Relaxed surfaces of La2PdGa3 (Cm)

Miller indices refer to the conventional cell with roughly a = 10.8 Å, b = 4.5 Å, c = 7.6 Å, beta = 133.5°. A slab's termination, or an adsorbate's site, needn't be the most stable one. Unless it was free, the lattice is the bulk crystal's, which may come from another functional.

A (20-1) slab (6 Ga, 4 La and 2 Pd atoms), relaxed in RPBE with the first 6 atoms held:
12
Lattice="4.6501 0 0 -2.3251 5.6159 0 0 0 24.1328" pbc="T T F"
Pd 0 2.474 10.002
Ga 2.325 3.501 10.845
La 2.325 0.144 10.913
La 0 2.494 13.22
Ga 2.325 4.724 13.271
Ga 2.325 0.176 14.202
La 2.325 2.409 7.929
Ga 0 4.544 7.9
Ga 0 0.075 8.726
Pd 2.325 2.65 15.32
Ga 0 3.676 16.169
La 0 0.244 16.322

A (20-1) slab (6 Ga, 4 La and 2 Pd atoms), relaxed in RPBE with the first 6 atoms held:
12
Lattice="4.6501 0 0 -2.3251 5.6159 0 0 0 24.1328" pbc="T T F"
Ga 0 4.544 6.65
La 2.325 2.409 6.679
Ga 0 0.075 7.476
Pd 0 2.474 8.752
Ga 2.325 3.501 9.595
La 2.325 0.144 9.663
La 0 2.421 11.853
Ga 2.325 4.699 12.123
Ga 2.325 0.282 12.921
Pd 2.325 2.721 14.054
Ga 0 3.728 14.816
La 0 0.311 15.076

A (20-1) slab (6 Ga, 4 La and 2 Pd atoms), relaxed in RPBE with the first 6 atoms held:
12
Lattice="4.6501 0 0 -2.3251 5.6159 0 0 0 24.1328" pbc="T T F"
La 0 0.244 6.561
Ga 0 3.676 6.714
Pd 2.325 2.65 7.563
Ga 2.325 0.176 8.681
Ga 2.325 4.724 9.611
La 0 2.494 9.663
La 2.325 0.185 11.945
Ga 2.325 3.519 12.025
Pd 0 2.434 12.855
Ga 0 0.048 14.135
La 2.325 2.388 14.931
Ga 0 4.522 14.946

A (20-1) slab with N added as an adsorbate (12 Ga, 8 La, 1 N and 4 Pd atoms), relaxed in RPBE with the first 12 atoms held:
25
Lattice="2.3251 5.6159 0 -6.9752 5.6159 0 0 0 24.1328" pbc="T T F"
Ga -4.65 4.544 6.65
Ga 0 4.544 6.65
La -2.325 2.409 6.679
La -4.65 8.025 6.679
Ga 0 0.075 7.476
Ga -2.325 5.691 7.476
Pd 0 2.474 8.752
Pd -2.325 8.09 8.752
Ga -2.325 3.501 9.595
Ga -4.65 9.117 9.595
La -4.65 5.76 9.663
La 0 5.76 9.663
La -2.312 8.1 11.816
La -0.006 2.531 11.942
Ga -2.349 4.819 12.166
Ga -4.614 10.432 12.178
Ga 0 6.109 12.728
Ga -4.645 6.037 13.049
Pd -2.359 2.829 14.065
Pd -4.649 8.493 14.061
Ga -4.649 3.859 14.762
Ga -0.045 3.502 15.025
La -2.001 5.996 15.306
La 1.985 5.848 15.361
N -0.043 5.193 16.009

A (20-1) slab with N added as an adsorbate (12 Ga, 8 La, 1 N and 4 Pd atoms), relaxed in RPBE with the first 12 atoms held:
25
Lattice="2.3251 5.6159 0 -6.9752 5.6159 0 0 0 24.1328" pbc="T T F"
La 0 0.244 6.561
La -2.325 5.86 6.561
Ga 0 3.676 6.714
Ga -2.325 9.292 6.714
Pd -2.325 2.65 7.563
Pd -4.65 8.266 7.563
Ga -4.65 5.792 8.681
Ga 0 5.792 8.681
Ga -2.325 4.724 9.611
Ga -4.65 10.34 9.611
La 0 2.494 9.663
La -2.325 8.11 9.663
La -4.617 5.803 11.922
La -0.038 5.759 11.974
Ga -2.367 3.475 12.111
Ga -4.627 9.103 12.073
Pd -0.01 2.328 12.637
Pd -2.327 8.028 12.89
Ga -4.586 11.176 13.998
Ga -2.399 5.678 14.132
Ga -4.666 4.329 14.884
Ga 0.029 4.854 15.039
La -4.965 7.993 15.143
La -2.005 2.521 15.182
N 0.035 3.154 15.92

A (20-1) slab (12 Ga, 8 La and 4 Pd atoms), relaxed in RPBE with the first 12 atoms held:
24
Lattice="2.3251 5.6159 0 -6.9752 5.6159 0 0 0 24.1328" pbc="T T F"
Ga -4.65 4.544 6.65
Ga 0 4.544 6.65
La -2.325 2.409 6.679
La -4.65 8.025 6.679
Ga 0 0.075 7.476
Ga -2.325 5.691 7.476
Pd 0 2.474 8.752
Pd -2.325 8.09 8.752
Ga -2.325 3.501 9.595
Ga -4.65 9.117 9.595
La -4.65 5.76 9.663
La 0 5.76 9.663
La 0.005 2.419 11.862
La -2.312 8.035 11.855
Ga -2.322 4.703 12.119
Ga -4.643 10.318 12.119
Ga -4.645 5.889 12.923
Ga 0.006 5.891 12.922
Pd -2.322 2.721 14.041
Pd -4.648 8.327 14.037
Ga 0.002 3.73 14.815
Ga -2.322 9.341 14.815
La 0.007 0.311 15.073
La -2.316 5.927 15.073
